Relaxed surfaces of Ni3MnO4 (Cmmm)

Miller indices refer to the conventional cell with roughly a = 6.0 Å, b = 8.5 Å, c = 3.0 Å. A slab's termination, or an adsorbate's site, needn't be the most stable one. Unless it was free, the lattice is the bulk crystal's, which may come from another functional.

A (010) slab (6 Mn, 18 Ni and 24 O atoms), relaxed in r2SCAN+U with the first 16 atoms held:
48
Lattice="6 0 0 0 6.0042 0 0 0 24.9349" pbc="T T F"
O 1.551 1.496 11.387
O 4.449 1.496 11.387
Mn 0 2.997 11.387
Ni 3 2.997 11.387
O 1.551 4.498 11.387
O 4.449 4.498 11.387
Mn 0 5.999 11.387
Ni 3 5.999 11.387
Ni 1.5 1.493 13.51
Ni 4.5 1.493 13.51
O 0 2.993 13.548
O 3 2.996 13.473
Ni 1.5 4.495 13.51
Ni 4.5 4.495 13.51
O 0 5.995 13.548
O 3 5.998 13.473
Mn 3 2.994 7.123
Mn 3 5.996 7.123
O 1.454 1.496 7.173
O 4.546 1.496 7.173
Ni 0 2.995 7.203
O 1.454 4.498 7.173
O 4.546 4.498 7.173
Ni 0 5.997 7.203
O 0 3 9.239
O 0 6.003 9.239
Ni 1.509 1.497 9.261
Ni 4.491 1.497 9.261
O 3 2.999 9.292
Ni 1.509 4.499 9.261
Ni 4.491 4.499 9.261
O 3 6.002 9.292
O 1.445 1.487 15.625
O 4.555 1.487 15.625
Ni 0 2.989 15.642
Mn 3 2.984 15.645
O 1.445 4.489 15.625
O 4.555 4.489 15.625
Ni 0 5.991 15.642
Mn 3 5.986 15.645
Ni 1.489 1.493 17.708
Ni 4.511 1.493 17.708
O 0 2.992 17.731
Ni 1.489 4.495 17.708
Ni 4.511 4.495 17.708
O 0 5.994 17.731
O 3 2.989 17.788
O 3 5.991 17.788

A (201) slab (6 Mn, 18 Ni and 24 O atoms), relaxed in r2SCAN+U:
48
Lattice="6.0015 0 0 0.0039 6.0067 0 0 0 24.9623" pbc="T T F"
O 3.026 2.979 7.122
Mn 1.496 4.507 7.129
O 3.024 0.022 7.234
O 5.977 0.023 7.177
Ni 4.505 1.495 7.218
O 5.98 2.977 7.236
Ni 1.494 1.49 7.254
Ni 4.508 4.507 7.253
O 1.472 1.474 9.317
O 4.529 1.476 9.269
Ni 0.006 3.009 9.303
Mn 2.997 3.014 9.282
O 1.476 4.535 9.318
O 4.533 4.537 9.314
Ni 0.008 6.004 9.286
Ni 2.999 6.004 9.304
Ni 1.501 1.5 11.425
Mn 4.501 1.5 11.418
O 0.028 3.029 11.426
Ni 1.503 4.503 11.417
Ni 4.504 4.503 11.425
O 0.029 5.979 11.383
O 2.978 5.977 11.428
O 2.977 3.026 11.452
O 1.527 1.525 13.535
Ni 0.002 2.999 13.537
Ni 3.002 2.998 13.545
O 1.529 4.475 13.51
O 4.477 4.472 13.536
Mn 0.004 6.001 13.545
Ni 3.004 6.002 13.537
O 4.476 1.523 13.579
O 3.029 0.021 15.645
O 3.029 2.966 15.644
O 5.974 2.964 15.649
O 5.974 0.018 15.693
Ni 1.507 1.498 15.658
Ni 4.498 1.497 15.676
Mn 1.509 4.487 15.68
Ni 4.499 4.493 15.659
Ni 3.007 0.004 17.708
Ni 5.998 0 17.744
O 1.478 1.473 17.728
Ni 5.999 2.994 17.709
O 4.527 4.524 17.726
O 4.526 1.471 17.785
Mn 3.009 2.994 17.835
O 1.48 4.522 17.84
